Relaxed structures from a DFT study of interstitial O in a stack of orthorhombic Hf0.5Zr0.5O2 between W(001) electrodes with 6.0 more O per nm²

They can include metastable forms and reference structures, such as a clean host or a free molecule. Learned potentials proposed many of the starting structures, and made any amorphous part.

A periodic cell (Hf30O137W78Zr30), relaxed in r2SCAN:
275
Lattice="11.3919 0 0 0.3881 11.6729 0 0.3466 0.543 26.3883" pbc="T T T"
W 9.318 5.019 0.017
W 6.735 6.948 0.049
W 11.22 7.701 0
W 4.12 8.806 0.049
W 8.532 9.514 0.032
W 9.976 0.495 0.149
W 3.009 1.606 0.109
W 0.473 3.283 0.08
W 2.316 6.004 0.082
W 7.758 0.151 1.597
W 0.769 1.014 1.578
W 5.212 2.054 1.586
W 9.592 2.776 1.599
W 2.657 3.83 1.599
W 7.069 4.65 1.55
W 11.45 5.507 1.606
W 4.492 6.55 1.595
W 8.937 7.283 1.591
W 1.941 8.286 1.575
W 6.321 9.217 1.558
W 10.718 9.949 1.58
W 3.776 11.034 1.602
W 9.968 0.593 3.21
W 3.015 1.559 3.192
W 7.415 2.408 3.181
W 0.426 3.3 3.2
W 4.859 4.244 3.166
W 9.252 5.084 3.179
W 2.272 6.032 3.197
W 6.702 6.918 3.16
W 11.109 7.791 3.19
W 4.132 8.746 3.179
W 8.538 9.588 3.173
W 1.551 10.504 3.165
W 5.967 11.429 3.168
W 0.796 1.093 4.708
W 5.227 1.989 4.743
W 9.612 2.858 4.735
W 2.641 3.796 4.689
W 7.044 4.652 4.713
W 11.447 5.565 4.725
W 4.477 6.475 4.67
W 8.894 7.356 4.713
W 1.916 8.275 4.71
W 6.332 9.165 4.691
W 10.738 10.053 4.713
W 3.781 10.985 4.723
W 7.769 0.16 4.772
W 1.567 10.542 6.232
W 9.94 0.698 6.335
W 3.047 1.544 6.303
W 7.382 2.401 6.348
W 0.434 3.37 6.342
W 4.836 4.234 6.324
W 9.223 5.093 6.292
W 2.243 6.031 6.324
W 6.646 6.884 6.277
W 11.131 7.81 6.329
W 4.127 8.711 6.302
W 8.585 9.595 6.317
W 5.98 11.335 6.331
W 2.662 3.78 7.7
W 4.391 6.502 7.667
W 0.841 1.006 7.808
W 8.739 7.291 7.816
W 6.348 9.154 7.798
W 10.842 10.179 7.76
W 5.333 1.87 7.919
W 7.119 4.677 7.907
W 11.282 5.662 7.89
W 1.99 8.462 7.932
W 3.664 11.062 7.913
W 9.683 3.007 7.95
W 8.201 11.556 8.135
O 6.358 0.836 9.281
O 8.38 3.882 9.345
O 9.842 6.458 9.282
O 11.8 11.526 9.311
O 10.81 9.106 9.442
O 2.711 9.916 9.353
O 1.622 1.929 9.459
O 2.754 4.32 9.527
O 5.441 9.302 9.526
O 8.928 1.005 9.56
O 4.329 6.632 9.594
O 7.76 7.825 9.551
O 3.78 0.264 9.661
O 4.966 2.874 9.8
O 10.633 2.995 9.827
O 6.372 5.223 9.755
O 0.514 5.466 9.822
O 1.815 7.729 9.83
O 8.28 10.451 9.982
Zr 8.147 5.892 10.487
Zr 3.666 8.359 10.535
Zr 2.233 11.852 10.515
Zr 1.058 3.652 10.602
Zr 4.48 4.793 10.593
Zr 11.332 7.376 10.582
Zr 10.237 10.816 10.551
Zr 8.884 2.457 10.909
Zr 5.157 1.167 10.961
Zr 7.02 9.148 10.96
O 7.126 1.814 11.876
O 8.242 4.303 11.938
O 9.801 6.441 11.889
O 3.68 6.626 11.948
O 10.595 9.002 11.912
O 0.707 11.119 11.868
O 6.223 11.096 11.881
O 1.262 1.887 11.951
O 2.87 4.077 11.965
O 5.215 8.719 11.98
O 7.316 7.225 12.124
O 3.351 0.407 12.221
O 2.827 9.487 12.232
O 9.295 0.278 12.286
O 5.609 4.996 12.418
O 0.462 4.635 12.472
O 1.05 7.322 12.453
O 4.859 2.419 12.627
O 10.074 2.674 12.584
O 8.129 9.664 12.643
Hf 0.944 9.323 13.127
Hf 11.141 1.019 13.2
Hf 2.91 2.354 13.23
Hf 6.621 3.419 13.224
Hf 9.959 4.67 13.21
Hf 2.147 5.722 13.157
Hf 5.381 6.938 13.171
Hf 9.161 8.002 13.207
Hf 4.55 10.374 13.155
Hf 7.837 11.667 13.179
O 7.257 1.686 14.434
O 5.184 8.682 14.444
O 0.696 10.999 14.418
O 6.068 11.205 14.411
O 1.214 1.828 14.499
O 2.762 4.012 14.514
O 8.153 4.187 14.468
O 9.683 6.341 14.462
O 3.674 6.498 14.468
O 10.59 8.839 14.456
O 6.115 6.069 14.936
O 7.913 8.073 14.94
O 1.647 8.422 14.935
O 3.408 10.446 14.883
O 9.975 1.09 14.978
O 3.651 1.406 14.992
O 5.525 3.452 15.041
O 10.586 3.783 15.04
O 1.025 5.773 14.982
O 8.52 10.803 14.998
Zr 5.543 1.411 15.729
Zr 8.896 2.633 15.739
Zr 3.508 8.393 15.738
Zr 6.835 9.635 15.699
Zr 10.408 10.748 15.749
Zr 1.066 3.76 15.796
Zr 4.395 4.969 15.781
Zr 7.974 6.064 15.755
Zr 11.35 7.302 15.751
Zr 2.38 11.964 15.782
O 7.356 1.894 17.004
O 8.248 4.401 17.026
O 9.789 6.58 17.014
O 5.32 8.909 17.004
O 10.7 9.073 17.007
O 0.82 11.262 16.989
O 6.195 11.4 16.985
O 1.36 2.087 17.07
O 2.89 4.254 17.103
O 3.774 6.751 17.052
O 4.917 2.396 17.532
O 10.065 2.706 17.526
O 0.446 4.769 17.55
O 5.595 5.044 17.522
O 7.346 7.076 17.524
O 1.122 7.364 17.519
O 2.871 9.453 17.46
O 8.021 9.701 17.479
O 9.8 11.748 17.535
O 3.144 0.368 17.554
Hf 0.987 9.393 18.246
Hf 7.888 11.71 18.239
Hf 11.14 1.144 18.283
Hf 3.034 2.394 18.339
Hf 6.646 3.461 18.263
Hf 9.93 4.723 18.279
Hf 5.458 7.042 18.308
Hf 9.058 8.132 18.265
Hf 4.611 10.45 18.268
Hf 2.151 5.799 18.353
O 7.266 1.714 19.546
O 10.579 8.889 19.532
O 0.709 11.048 19.503
O 6.12 11.197 19.526
O 1.245 1.845 19.634
O 8.161 4.203 19.561
O 9.655 6.392 19.562
O 3.679 6.497 19.629
O 5.159 8.709 19.556
O 2.713 4.016 19.681
O 9.984 1.158 20.021
O 5.473 3.484 19.988
O 10.628 3.797 20.011
O 7.91 8.157 20.025
O 1.653 8.44 19.971
O 3.438 10.459 20.026
O 8.545 10.789 19.998
O 3.713 1.42 20.065
O 0.994 5.807 20.097
O 6.117 6.114 20.053
Zr 5.604 1.428 20.797
Zr 8.926 2.689 20.833
Zr 11.31 7.37 20.809
Zr 10.405 10.792 20.758
Zr 2.427 11.984 20.84
Zr 4.429 4.946 20.911
Zr 7.962 6.144 20.86
Zr 3.476 8.452 20.858
Zr 6.87 9.688 20.865
Zr 1.015 3.785 20.975
O 0.837 11.224 22.027
O 8.262 4.473 22.137
O 5.32 8.978 22.133
O 10.684 9.172 22.114
O 6.227 11.472 22.096
O 7.421 1.954 22.187
O 9.823 6.643 22.152
O 3.76 6.818 22.242
O 1.409 2.085 22.289
O 2.92 4.311 22.339
O 4.99 2.581 22.432
O 10.293 2.899 22.426
O 1.207 7.57 22.445
O 5.737 5.165 22.511
O 8.132 9.841 22.547
O 9.822 11.97 22.468
O 0.491 4.986 22.639
O 7.376 7.28 22.574
O 2.872 9.533 22.566
O 3.631 12.097 22.592
Hf 11.104 1.153 23.212
Hf 0.959 9.547 23.319
Hf 3.229 2.374 23.371
Hf 6.674 3.54 23.373
Hf 9.941 4.817 23.368
Hf 2.139 6.049 23.358
Hf 5.523 7.102 23.378
Hf 9.129 8.227 23.429
Hf 4.626 10.479 23.414
Hf 7.909 11.79 23.392
O 9.322 6.39 24.646
O 10.816 8.793 24.623
O 6.246 11.063 24.606
O 0.953 11.299 24.559
O 8.306 3.875 24.677
O 5.012 8.64 24.672
O 5.243 3.83 24.781
O 3.654 5.966 24.839
O 4.134 1.352 24.934
O 6.984 1.68 24.874
O 10.351 1.861 24.883
O 9.113 11.098 24.873
O 2.099 3.035 25.009
O 6.335 6.268 25.048
O 1.479 7.291 25.008
O 11.035 4.602 25.102
O 7.982 8.671 25.088
O 3.289 10.357 25.07
W 5.207 4.924 26.311
W 6.265 12.092 26.293
W 7.758 2.937 26.365
W 1.904 10.948 26.369

A periodic cell (Hf30O137W78Zr30), relaxed in r2SCAN:
275
Lattice="11.3919 0 0 0.3881 11.6729 0 0.3466 0.543 26.3883" pbc="T T T"
W 9.244 4.934 -0.002
W 6.675 6.88 0.04
W 11.15 7.58 0
W 8.462 9.444 0.039
W 9.884 0.384 0.117
W 2.94 1.495 0.115
W 0.402 3.178 0.083
W 2.255 5.898 0.09
W 4.061 8.719 0.053
W 7.691 0.071 1.599
W 0.698 0.914 1.577
W 5.146 1.98 1.582
W 9.527 2.677 1.605
W 2.586 3.727 1.601
W 6.998 4.571 1.556
W 11.368 5.394 1.613
W 4.431 6.457 1.593
W 8.871 7.196 1.579
W 1.867 8.187 1.559
W 6.258 9.131 1.562
W 10.66 9.855 1.567
W 3.722 10.94 1.604
W 9.905 0.493 3.195
W 2.948 1.46 3.188
W 7.342 2.321 3.185
W 0.353 3.196 3.207
W 4.789 4.151 3.167
W 9.176 4.987 3.178
W 2.206 5.923 3.192
W 6.636 6.831 3.16
W 11.04 7.686 3.178
W 4.069 8.647 3.181
W 8.476 9.499 3.172
W 1.497 10.4 3.164
W 5.905 11.343 3.172
W 0.734 0.978 4.698
W 5.159 1.898 4.748
W 2.563 3.686 4.703
W 6.967 4.551 4.731
W 11.365 5.455 4.734
W 4.415 6.379 4.668
W 8.816 7.258 4.705
W 1.856 8.163 4.678
W 6.27 9.083 4.698
W 10.684 9.952 4.694
W 3.73 10.882 4.722
W 9.527 2.756 4.752
W 8.099 11.75 4.774
W 9.922 0.569 6.299
W 2.964 1.42 6.262
W 4.748 4.12 6.341
W 9.141 5.001 6.303
W 2.183 5.91 6.306
W 6.582 6.803 6.271
W 11.029 7.718 6.284
W 4.058 8.615 6.326
W 8.531 9.535 6.328
W 1.553 10.39 6.266
W 5.926 11.266 6.338
W 7.305 2.306 6.358
W 0.323 3.269 6.35
W 4.375 6.422 7.661
W 0.808 0.932 7.757
W 2.515 3.559 7.777
W 8.689 7.214 7.812
W 1.748 8.017 7.792
W 6.282 9.075 7.767
W 10.816 10.096 7.754
W 7.096 4.59 7.931
W 11.229 5.694 7.929
W 5.063 1.851 7.952
W 9.517 2.74 7.963
W 3.693 11.031 7.954
W 8.325 11.653 8.129
O 6.421 0.888 9.237
O 1.612 2.093 9.299
O 9.827 6.416 9.3
O 11.842 11.543 9.334
O 3.886 0.653 9.428
O 8.234 3.764 9.373
O 10.716 9.092 9.45
O 9.036 1.119 9.469
O 2.765 4.356 9.515
O 7.76 7.847 9.534
O 5.489 9.38 9.521
O 4.281 6.702 9.559
O 2.982 10.247 9.734
O 5.052 2.993 9.826
O 6.358 5.316 9.76
O 1.799 7.943 9.775
O 10.606 3.153 9.863
O 0.568 5.57 9.88
O 8.314 10.546 9.981
Zr 1.894 0.342 10.484
Zr 8.12 5.921 10.507
Zr 3.679 8.466 10.511
Zr 1.055 3.747 10.616
Zr 4.477 4.862 10.595
Zr 11.33 7.418 10.589
Zr 10.294 10.835 10.553
Zr 5.261 1.246 10.917
Zr 7.062 9.216 10.933
Zr 8.937 2.504 10.966
O 7.166 1.868 11.882
O 1.306 1.984 11.918
O 9.816 6.511 11.906
O 3.717 6.693 11.94
O 10.649 9.086 11.921
O 0.788 11.2 11.87
O 6.265 11.16 11.878
O 2.899 4.158 11.971
O 8.291 4.343 11.951
O 5.258 8.791 11.955
O 3.401 0.454 12.122
O 7.342 7.286 12.118
O 9.33 0.377 12.224
O 5.648 5.058 12.419
O 1.077 7.377 12.44
O 2.885 9.465 12.358
O 0.492 4.707 12.499
O 4.901 2.47 12.626
O 10.129 2.739 12.626
O 8.182 9.727 12.62
Hf 0.998 9.377 13.138
Hf 4.584 10.434 13.136
Hf 11.191 1.072 13.2
Hf 2.961 2.423 13.215
Hf 6.642 3.481 13.233
Hf 9.996 4.738 13.233
Hf 2.182 5.798 13.16
Hf 5.41 7.008 13.156
Hf 9.194 8.066 13.217
Hf 7.873 11.719 13.175
O 7.294 1.738 14.433
O 5.23 8.744 14.433
O 0.733 11.053 14.423
O 6.112 11.26 14.405
O 1.259 1.882 14.477
O 2.806 4.065 14.511
O 8.184 4.242 14.477
O 9.717 6.399 14.478
O 3.707 6.564 14.466
O 10.623 8.889 14.465
O 6.145 6.124 14.931
O 7.943 8.124 14.936
O 3.46 10.506 14.896
O 10.008 1.134 14.966
O 3.69 1.45 14.964
O 5.558 3.502 15.045
O 1.067 5.827 14.994
O 1.673 8.474 14.959
O 8.561 10.847 14.985
O 10.619 3.842 15.063
Zr 5.579 1.455 15.722
Zr 8.931 2.68 15.739
Zr 3.549 8.449 15.728
Zr 6.866 9.687 15.694
Zr 2.027 0.341 15.777
Zr 1.108 3.812 15.795
Zr 4.427 5.028 15.778
Zr 8 6.112 15.762
Zr 11.379 7.352 15.762
Zr 10.445 10.792 15.752
O 7.391 1.936 17.003
O 8.282 4.444 17.032
O 9.819 6.625 17.023
O 3.807 6.8 17.05
O 5.355 8.954 17.003
O 10.736 9.12 17.014
O 0.858 11.309 16.992
O 6.231 11.445 16.982
O 1.396 2.132 17.064
O 2.926 4.301 17.101
O 3.182 0.409 17.543
O 4.95 2.436 17.525
O 10.095 2.742 17.533
O 5.63 5.087 17.519
O 7.376 7.119 17.529
O 1.146 7.402 17.537
O 2.906 9.49 17.464
O 8.058 9.742 17.473
O 9.834 11.789 17.535
O 0.481 4.805 17.557
Hf 7.922 11.746 18.24
Hf 11.171 1.183 18.288
Hf 3.072 2.43 18.336
Hf 6.676 3.499 18.26
Hf 9.966 4.757 18.283
Hf 5.487 7.082 18.312
Hf 9.088 8.174 18.272
Hf 1.024 9.433 18.251
Hf 4.64 10.49 18.268
Hf 2.182 5.841 18.358
O 7.303 1.748 19.547
O 10.612 8.925 19.535
O 0.741 11.085 19.511
O 6.154 11.227 19.525
O 1.277 1.883 19.635
O 8.19 4.24 19.567
O 9.692 6.426 19.564
O 3.711 6.53 19.63
O 5.193 8.744 19.562
O 2.747 4.047 19.678
O 10.013 1.191 20.029
O 5.499 3.511 19.98
O 10.656 3.831 20.023
O 7.941 8.186 20.03
O 1.684 8.473 19.977
O 3.466 10.492 20.021
O 8.575 10.818 20
O 3.745 1.443 20.055
O 1.033 5.836 20.111
O 6.146 6.143 20.057
Zr 5.638 1.445 20.792
Zr 8.946 2.719 20.839
Zr 11.342 7.403 20.808
Zr 10.433 10.825 20.762
Zr 2.459 12.017 20.846
Zr 4.454 4.968 20.904
Zr 7.997 6.163 20.851
Zr 3.508 8.485 20.86
Zr 6.897 9.719 20.876
Zr 1.055 3.799 20.972
O 0.865 11.26 22.04
O 9.852 6.668 22.15
O 5.343 9.017 22.148
O 10.71 9.2 22.111
O 6.273 11.501 22.1
O 7.452 1.984 22.201
O 8.281 4.493 22.151
O 3.793 6.842 22.246
O 1.453 2.11 22.291
O 2.943 4.325 22.336
O 5.016 2.584 22.411
O 10.318 2.913 22.434
O 5.753 5.168 22.51
O 1.235 7.602 22.453
O 9.852 11.983 22.484
O 0.51 5.001 22.645
O 7.402 7.289 22.565
O 2.887 9.566 22.552
O 8.163 9.853 22.557
O 3.667 12.116 22.593
Hf 11.131 1.184 23.227
Hf 2.153 6.058 23.343
Hf 0.974 9.572 23.311
Hf 3.279 2.391 23.398
Hf 6.667 3.544 23.394
Hf 9.966 4.834 23.354
Hf 5.561 7.107 23.359
Hf 9.149 8.233 23.433
Hf 4.629 10.496 23.444
Hf 7.943 11.805 23.409
O 9.34 6.376 24.642
O 10.841 8.765 24.612
O 6.285 11.021 24.602
O 0.936 11.299 24.588
O 5.101 3.764 24.713
O 8.273 3.896 24.732
O 5.018 8.6 24.683
O 4.136 1.259 24.945
O 6.963 1.674 24.861
O 10.272 1.815 24.877
O 3.605 5.902 24.861
O 9.138 11.08 24.912
O 2.048 2.916 25.016
O 6.298 6.193 25.026
O 1.402 7.152 25.022
O 10.99 4.514 25.101
O 7.954 8.62 25.079
O 3.247 10.279 25.067
W 5.136 4.839 26.283
W 6.209 12.038 26.289
W 7.712 2.896 26.381
W 1.865 10.914 26.383

A periodic cell (Hf30O137W78Zr30), relaxed in r2SCAN:
275
Lattice="11.3919 0 0 0.3881 11.6729 0 0.3466 0.543 26.3883" pbc="T T T"
W 9.316 4.963 0.008
W 6.735 6.882 0.034
W 4.108 8.752 0.043
W 8.531 9.46 0.025
W 9.97 0.424 0.131
W 3.007 1.536 0.101
W 0.47 3.223 0.078
W 2.326 5.932 0.072
W 7.072 4.59 1.537
W 6.327 9.157 1.544
W 7.766 0.097 1.579
W 0.775 0.957 1.572
W 5.217 1.997 1.566
W 9.599 2.714 1.594
W 2.66 3.765 1.584
W 11.449 5.437 1.602
W 4.498 6.485 1.569
W 8.941 7.222 1.569
W 1.936 8.221 1.563
W 10.726 9.89 1.567
W 3.784 10.971 1.579
W 6.711 6.852 3.136
W 9.978 0.532 3.206
W 3.019 1.487 3.187
W 7.419 2.35 3.171
W 0.43 3.229 3.201
W 4.863 4.177 3.15
W 9.253 5.015 3.165
W 2.281 5.967 3.184
W 11.108 7.72 3.152
W 4.14 8.676 3.157
W 8.55 9.53 3.15
W 1.565 10.44 3.164
W 5.972 11.368 3.16
W 4.494 6.41 4.64
W 7.788 0.11 4.747
W 0.808 1.016 4.715
W 5.231 1.911 4.724
W 9.615 2.79 4.734
W 2.649 3.704 4.669
W 7.053 4.582 4.699
W 11.451 5.482 4.721
W 8.893 7.286 4.673
W 1.925 8.206 4.698
W 6.345 9.097 4.671
W 10.752 9.996 4.689
W 3.786 10.899 4.684
W 6.679 6.831 6.242
W 11.04 7.742 6.23
W 9.959 0.631 6.341
W 3.041 1.443 6.322
W 7.39 2.337 6.344
W 4.839 4.155 6.3
W 9.229 5.02 6.288
W 2.278 5.974 6.297
W 4.145 8.628 6.273
W 8.611 9.565 6.287
W 1.6 10.456 6.261
W 5.977 11.272 6.31
W 0.44 3.293 6.361
W 4.52 6.353 7.646
W 2.659 3.723 7.673
W 0.801 0.962 7.793
W 8.757 7.207 7.814
W 6.504 9.098 7.761
W 10.846 10.086 7.759
W 3.81 10.868 7.775
W 5.355 1.81 7.927
W 9.65 2.941 7.94
W 7.104 4.643 7.895
W 1.612 8.04 7.865
W 11.342 5.769 7.975
W 8.159 11.531 8.127
O 3.437 8.827 8.257
O 6.2 0.717 9.319
O 8.345 3.836 9.34
O 9.871 6.348 9.292
O 11.853 11.395 9.34
O 1.654 1.803 9.502
O 2.756 4.253 9.508
O 4.227 6.662 9.539
O 10.562 9.054 9.456
O 5.587 9.238 9.477
O 8.879 1.017 9.556
O 7.827 7.794 9.578
O 4.86 2.807 9.827
O 6.318 5.202 9.753
O 3.547 10.826 9.803
O 10.635 3.017 9.854
O 0.637 5.556 9.942
O 1.707 8.22 9.914
O 8.238 10.471 9.969
Zr 3.675 8.523 10.417
Zr 8.12 5.871 10.473
Zr 10.187 10.813 10.526
Zr 1.061 3.66 10.594
Zr 4.419 4.866 10.602
Zr 11.296 7.413 10.588
Zr 2.118 11.881 10.749
Zr 8.897 2.452 10.928
Zr 7.033 9.142 10.958
Zr 5.221 1.265 11.065
O 7.075 1.875 11.858
O 8.239 4.315 11.943
O 9.768 6.477 11.896
O 3.663 6.673 11.894
O 5.172 8.772 11.931
O 10.597 9.045 11.936
O 6.215 11.118 11.898
O 0.608 11.184 11.941
O 1.234 1.937 12.016
O 2.865 4.111 11.968
O 3.395 0.529 12.147
O 7.285 7.256 12.134
O 2.783 9.629 12.206
O 9.238 0.369 12.253
O 5.587 5.037 12.412
O 0.455 4.648 12.482
O 1.04 7.361 12.483
O 10.049 2.716 12.629
O 8.141 9.7 12.645
O 4.869 2.482 12.722
Hf 2.128 5.769 13.145
Hf 5.351 6.984 13.14
Hf 4.547 10.406 13.134
Hf 9.959 4.717 13.218
Hf 9.154 8.033 13.219
Hf 0.929 9.344 13.155
Hf 7.833 11.685 13.2
Hf 11.082 1.08 13.277
Hf 2.903 2.416 13.273
Hf 6.62 3.494 13.253
O 7.261 1.736 14.423
O 3.657 6.55 14.445
O 5.172 8.738 14.405
O 6.053 11.251 14.417
O 1.204 1.865 14.532
O 2.761 4.061 14.528
O 8.148 4.247 14.482
O 9.676 6.377 14.475
O 10.576 8.864 14.478
O 0.671 11.03 14.453
O 6.098 6.117 14.916
O 7.9 8.111 14.942
O 1.638 8.457 14.947
O 3.391 10.492 14.852
O 9.948 1.12 15.015
O 3.641 1.442 15
O 1.016 5.806 14.979
O 8.513 10.838 14.998
O 5.539 3.504 15.079
O 10.579 3.818 15.051
Zr 5.542 1.45 15.728
Zr 3.504 8.433 15.73
Zr 6.826 9.674 15.703
Zr 8.88 2.688 15.755
Zr 1.058 3.797 15.816
Zr 4.385 5.022 15.782
Zr 7.954 6.108 15.76
Zr 11.341 7.325 15.767
Zr 10.397 10.767 15.784
Zr 2.373 11.987 15.803
O 7.351 1.924 17.004
O 8.24 4.436 17.032
O 9.777 6.614 17.023
O 3.773 6.79 17.039
O 5.311 8.945 16.988
O 10.704 9.099 17.025
O 0.81 11.299 17.008
O 6.194 11.435 16.985
O 1.358 2.122 17.09
O 2.886 4.292 17.109
O 2.863 9.493 17.438
O 4.912 2.42 17.532
O 10.057 2.734 17.531
O 5.591 5.077 17.517
O 7.336 7.112 17.524
O 1.122 7.39 17.524
O 8.024 9.728 17.467
O 3.143 0.393 17.554
O 0.435 4.804 17.552
O 9.795 11.772 17.553
Hf 7.883 11.736 18.247
Hf 11.134 1.175 18.302
Hf 3.035 2.42 18.35
Hf 6.635 3.489 18.264
Hf 9.921 4.75 18.29
Hf 5.452 7.066 18.313
Hf 9.052 8.16 18.279
Hf 0.99 9.418 18.26
Hf 4.608 10.477 18.272
Hf 2.144 5.827 18.366
O 7.265 1.735 19.545
O 5.153 8.731 19.548
O 10.58 8.904 19.541
O 0.703 11.067 19.516
O 6.121 11.211 19.526
O 1.243 1.862 19.648
O 8.156 4.222 19.564
O 9.649 6.412 19.567
O 3.681 6.511 19.623
O 2.705 4.033 19.685
O 9.977 1.177 20.03
O 5.462 3.5 19.975
O 10.628 3.814 20.009
O 6.117 6.131 20.047
O 7.902 8.172 20.024
O 1.66 8.451 19.964
O 3.428 10.475 20.012
O 8.546 10.803 19.992
O 3.716 1.43 20.058
O 0.992 5.822 20.103
Zr 5.607 1.436 20.797
Zr 8.922 2.709 20.839
Zr 11.314 7.388 20.818
Zr 10.401 10.809 20.769
Zr 2.431 12 20.85
Zr 4.426 4.957 20.91
Zr 7.957 6.154 20.867
Zr 3.479 8.471 20.863
Zr 6.872 9.705 20.874
Zr 1.012 3.789 20.988
O 0.84 11.247 22.038
O 8.273 4.481 22.14
O 5.321 8.998 22.132
O 10.698 9.188 22.116
O 6.248 11.487 22.097
O 7.43 1.971 22.189
O 9.829 6.657 22.152
O 3.775 6.826 22.231
O 1.429 2.096 22.299
O 2.924 4.319 22.336
O 4.998 2.587 22.41
O 10.318 2.91 22.417
O 1.226 7.592 22.441
O 5.749 5.162 22.495
O 8.149 9.842 22.533
O 9.831 11.982 22.474
O 0.493 5.004 22.639
O 7.381 7.285 22.572
O 2.873 9.557 22.55
O 3.65 12.104 22.578
Hf 11.111 1.17 23.227
Hf 2.145 6.057 23.345
Hf 0.966 9.567 23.323
Hf 3.254 2.38 23.382
Hf 6.667 3.539 23.384
Hf 9.947 4.822 23.367
Hf 5.532 7.095 23.372
Hf 9.143 8.232 23.433
Hf 4.628 10.49 23.429
Hf 7.925 11.792 23.398
O 9.346 6.374 24.646
O 10.84 8.771 24.613
O 6.273 11.024 24.598
O 0.951 11.312 24.575
O 5.155 3.779 24.732
O 8.295 3.875 24.684
O 5.025 8.613 24.664
O 3.656 5.945 24.82
O 4.129 1.282 24.916
O 6.985 1.66 24.861
O 10.255 1.816 24.873
O 9.121 11.049 24.865
O 2.086 2.974 25.008
O 6.337 6.208 25.023
O 1.461 7.218 25.008
O 11.032 4.537 25.094
O 7.98 8.628 25.078
O 3.274 10.301 25.059
W 5.206 4.859 26.29
W 6.277 12.037 26.29
W 7.769 2.895 26.364
W 11.576 8.171 26.379
W 1.903 10.921 26.378
